Relaxed structures: P-3m1 SiTe2(0001) on I-4 Ni3P(110)

12 cells of SiTe2(0001) on 5 of Ni3P(110), with [10-10] along [1-15]; the film is strained by −4.6% and −5.0% in the plane and +4.3% along its normal. The learned potential PET-MAD placed the film on the substrate, for up to three pairs of terminations. DFT then relaxed up to 6 Å on each side of the interface, with the rest of the substrate held and the rest of the film rigid, and the same atoms of each slab alone.

The interface (120 Ni, 40 P, 24 Si and 48 Te atoms), relaxed in r2SCAN+rVV10:
232
Lattice="-10.7924 -6.2539 0 10.7924 -6.2539 0 0 0 38.4" pbc="T T F"
Ni -4.296 -9.553 7.535
Ni 0.021 -9.553 7.535
Ni 4.338 -9.553 7.535
Ni -5.281 -7.144 7.49
Ni -0.964 -7.144 7.49
Ni 3.353 -7.144 7.49
Ni 7.67 -7.144 7.49
Ni -2.138 -3.299 7.535
Ni 2.179 -3.299 7.535
Ni 1.195 -0.89 7.49
P -7.447 -7.773 7.662
P -3.13 -7.773 7.662
P 1.187 -7.773 7.662
P 5.504 -7.773 7.662
P -0.972 -1.519 7.662
Ni -1.056 -11.846 7.771
Ni -7.531 -5.592 7.771
Ni -3.214 -5.592 7.771
Ni 1.103 -5.592 7.771
Ni 5.42 -5.592 7.771
P 1.118 -11.307 8.085
P -5.357 -5.053 8.085
P -1.04 -5.053 8.085
P 3.277 -5.053 8.085
P 7.594 -5.053 8.085
Ni -2.061 -9.475 8.565
Ni 2.256 -9.475 8.565
Ni -4.22 -3.221 8.565
Ni 0.097 -3.221 8.565
Ni 4.414 -3.221 8.565
Ni -4.333 -8.184 9.618
Ni -0.016 -8.184 9.618
Ni 4.301 -8.184 9.618
Ni -6.467 -6.922 9.558
Ni -2.15 -6.922 9.558
Ni 2.167 -6.922 9.558
Ni 6.484 -6.922 9.558
Ni -2.175 -1.93 9.618
Ni 2.142 -1.93 9.618
Ni 0.008 -0.668 9.558
Ni -0.011 -10.575 9.921
Ni -6.486 -4.321 9.921
Ni -2.169 -4.321 9.921
Ni 2.148 -4.321 9.921
Ni 6.465 -4.321 9.921
Ni -8.648 -5.547 10.049
Ni -4.331 -5.547 10.049
Ni -0.014 -5.547 10.049
Ni 4.303 -5.547 10.049
Ni 8.62 -5.547 10.049
Ni -2.116 -9.167 10.95
Ni 2.201 -9.167 10.95
Ni -4.275 -2.913 10.95
Ni 0.042 -2.913 10.95
Ni 4.359 -2.913 10.95
P -7.64 -7.287 11.282
P -3.323 -7.287 11.282
P 0.994 -7.287 11.282
P 5.311 -7.287 11.282
P -1.164 -1.033 11.282
P 1.157 -10.866 11.812
P -5.318 -4.612 11.812
P -1.001 -4.612 11.812
P 3.316 -4.612 11.812
P 7.633 -4.612 11.812
Ni -5.475 -6.886 11.86
Ni -1.158 -6.886 11.86
Ni 3.159 -6.886 11.86
Ni 7.476 -6.886 11.86
Ni 1 -0.632 11.86
Ni -0.979 -11.463 12.237
Ni -4.338 -9.055 12.178
Ni -0.021 -9.055 12.178
Ni 4.296 -9.055 12.178
Ni -7.454 -5.209 12.237
Ni -3.137 -5.209 12.237
Ni 1.18 -5.209 12.237
Ni 5.497 -5.209 12.237
Ni -2.18 -2.801 12.178
Ni 2.137 -2.801 12.178
Ni -7.449 -7.29 13.543
Ni -3.123 -7.291 13.548
Ni -0.978 -1.035 13.548
Ni -2.156 -9.675 13.559
Ni 2.15 -9.671 13.554
Ni 1.174 -7.284 13.563
Ni 5.496 -7.291 13.558
Ni -4.322 -3.428 13.555
Ni -0.01 -3.43 13.551
Ni 4.311 -3.428 13.55
Ni 0.994 -11.833 13.91
P -5.303 -7.874 13.941
Ni -5.482 -5.585 13.915
Ni -1.162 -5.594 13.936
Ni 3.149 -5.585 13.927
Ni 7.479 -5.584 13.912
P 1.164 -1.615 13.949
P -0.988 -7.868 13.973
P 3.318 -7.861 13.97
P 7.639 -7.87 13.962
P -1.147 -11.432 14.494
P -7.634 -5.175 14.489
P -3.302 -5.189 14.506
P 1.014 -5.175 14.502
P 5.339 -5.186 14.482
Ni -4.255 -9.562 14.836
Ni 0.054 -9.557 14.847
Ni 4.368 -9.559 14.812
Ni -2.111 -3.319 14.818
Ni 2.205 -3.302 14.835
Ni -8.614 -6.92 15.708
Ni -4.287 -6.925 15.698
Ni 0.028 -6.899 15.747
Ni 4.333 -6.906 15.738
Ni 8.651 -6.914 15.719
Ni -6.49 -8.166 15.806
Ni 6.456 -8.161 15.846
Ni -0.022 -1.923 15.819
Ni -2.145 -8.152 15.86
Ni 2.15 -8.155 15.864
Ni -4.388 -4.269 16.144
Ni -0.084 -4.288 16.146
Ni 4.243 -4.274 16.097
Ni -2.195 -10.524 16.158
Ni 2.095 -10.515 16.159
Ni 0.029 -11.819 16.258
Ni -2.17 -5.555 16.333
Ni 2.158 -5.551 16.307
Ni 6.501 -5.575 16.271
Ni -6.476 -5.522 16.266
Ni -4.184 -9.084 17.208
Ni 4.37 -9.091 17.174
Ni 0.088 -9.045 17.221
Ni -2.14 -2.859 17.167
Ni 2.282 -2.839 17.226
P -5.478 -7.202 17.506
P 7.498 -7.256 17.6
P -1.104 -7.217 17.62
P 3.185 -7.242 17.613
P 1.034 -1.024 17.568
P 5.433 -4.572 17.869
P -0.973 -10.812 17.953
P -7.53 -4.568 17.98
P -3.256 -4.569 17.99
P 1.112 -4.529 17.961
Ni -7.615 -6.784 18.149
Ni 9.642 -6.758 18.117
Ni -3.322 -6.79 18.241
Ni 5.33 -6.726 18.224
Ni 1.034 -6.694 18.254
Ni -0.043 -2.769 18.294
Ni 1.111 -11.481 18.424
Ni 2.183 -9.007 18.415
Ni -5.431 -5.188 18.447
Ni 7.621 -5.157 18.43
Ni 3.299 -5.14 18.441
Ni -4.35 -2.755 18.371
Ni -2.032 -9.008 18.543
Ni -1.121 -5.17 18.518
Ni 4.432 -2.744 18.457
Te -4.156 -8.749 19.81
Te 2.989 -2.544 20.511
Te 4.624 -5.852 20.692
Te -0.738 -2.603 20.651
Te 2.879 -8.963 20.844
Te 1.019 -5.969 20.818
Te 8.232 -5.661 20.846
Te -4.277 -2.621 20.835
Te -0.821 -8.874 20.873
Te -5.882 -5.797 20.879
Te -2.434 -5.83 20.889
Te -9.65 -5.706 20.855
Si 1.049 -3.718 22.349
Si -7.811 -6.827 22.414
Si 4.636 -3.675 22.41
Si -0.68 -0.564 22.419
Si 2.885 -6.877 22.479
Si 6.497 -6.796 22.472
Si -6.035 -3.743 22.548
Si -2.494 -3.731 22.544
Si 1.136 -9.955 22.589
Si -2.464 -9.899 22.677
Si -0.695 -6.853 22.688
Si -4.183 -6.825 22.787
Te 2.902 -4.715 23.998
Te 1.135 -1.635 23.989
Te -0.711 -11.049 24.144
Te -6.104 -7.917 24.122
Te 4.717 -7.865 24.115
Te -7.867 -4.807 24.14
Te 6.405 -4.711 24.101
Te -2.483 -1.592 24.073
Te 1.16 -7.882 24.237
Te -4.256 -4.72 24.248
Te -0.618 -4.692 24.167
Te -2.424 -7.881 24.399
Te -4.279 -8.975 27.727
Te -0.682 -8.975 27.727
Te 2.916 -8.975 27.727
Te -9.676 -5.849 27.727
Te -6.078 -5.848 27.727
Te -2.481 -5.848 27.727
Te 1.117 -5.848 27.727
Te 4.714 -5.849 27.727
Te 8.312 -5.848 27.727
Te -4.279 -2.722 27.727
Te -0.682 -2.721 27.727
Te 2.916 -2.722 27.727
Si -2.475 -10.023 29.411
Si 1.123 -10.023 29.411
Si -7.871 -6.896 29.411
Si -4.274 -6.896 29.411
Si -0.676 -6.896 29.411
Si 2.921 -6.896 29.411
Si 6.519 -6.896 29.411
Si -6.072 -3.769 29.411
Si -2.475 -3.769 29.411
Si 1.123 -3.769 29.411
Si 4.72 -3.769 29.411
Si -0.676 -0.642 29.411
Te -0.674 -11.066 31.082
Te -6.071 -7.939 31.082
Te -2.473 -7.939 31.082
Te 1.125 -7.939 31.082
Te 4.722 -7.939 31.082
Te -7.869 -4.812 31.082
Te -4.272 -4.812 31.082
Te -0.674 -4.812 31.082
Te 2.923 -4.812 31.082
Te 6.521 -4.812 31.082
Te -2.473 -1.685 31.082
Te 1.124 -1.685 31.082

The strained slab of P-3m1 SiTe2(0001) alone (24 Si and 48 Te atoms), relaxed in r2SCAN+rVV10:
72
Lattice="-10.7924 -6.2539 0 10.7924 -6.2539 0 0 0 24" pbc="T T F"
Te -4.231 -8.86 6.844
Te -0.634 -8.859 6.844
Te 2.962 -8.86 6.844
Te -9.628 -5.732 6.844
Te -6.031 -5.732 6.844
Te -2.433 -5.732 6.844
Te 1.165 -5.732 6.844
Te 4.762 -5.732 6.844
Te 8.359 -5.732 6.844
Te -4.232 -2.606 6.844
Te -0.635 -2.606 6.844
Te 2.963 -2.606 6.844
Si -2.433 -9.922 8.497
Si 1.164 -9.922 8.497
Si -7.829 -6.795 8.497
Si -4.232 -6.795 8.497
Si -0.634 -6.795 8.497
Si 2.963 -6.795 8.497
Si 6.56 -6.795 8.497
Si -6.031 -3.667 8.497
Si -2.433 -3.668 8.497
Si 1.164 -3.668 8.497
Si 4.762 -3.668 8.497
Si -0.634 -0.541 8.497
Te -0.635 -10.979 10.153
Te -6.031 -7.852 10.153
Te -2.434 -7.853 10.152
Te 1.164 -7.853 10.152
Te 4.761 -7.852 10.153
Te -7.83 -4.725 10.152
Te -4.233 -4.725 10.152
Te -0.635 -4.725 10.153
Te 2.963 -4.725 10.152
Te 6.56 -4.725 10.152
Te -2.434 -1.598 10.153
Te 1.164 -1.599 10.153
Te -4.234 -8.914 13.728
Te -0.637 -8.914 13.728
Te 2.961 -8.914 13.728
Te -9.63 -5.787 13.728
Te -6.033 -5.787 13.728
Te -2.436 -5.787 13.728
Te 1.162 -5.787 13.728
Te 4.759 -5.787 13.728
Te 8.357 -5.787 13.728
Te -4.234 -2.66 13.728
Te -0.637 -2.66 13.728
Te 2.961 -2.66 13.728
Si -2.43 -9.961 15.412
Si 1.168 -9.961 15.412
Si -7.826 -6.834 15.412
Si -4.229 -6.834 15.412
Si -0.631 -6.834 15.412
Si 2.966 -6.834 15.412
Si 6.564 -6.834 15.412
Si -6.027 -3.707 15.412
Si -2.43 -3.707 15.412
Si 1.168 -3.707 15.412
Si 4.765 -3.707 15.412
Si -0.631 -0.58 15.412
Te -0.629 -11.005 17.083
Te -6.026 -7.878 17.083
Te -2.428 -7.878 17.083
Te 1.17 -7.878 17.083
Te 4.767 -7.878 17.083
Te -7.824 -4.751 17.083
Te -4.227 -4.751 17.083
Te -0.629 -4.751 17.083
Te 2.968 -4.751 17.083
Te 6.566 -4.751 17.083
Te -2.428 -1.624 17.083
Te 1.169 -1.624 17.083
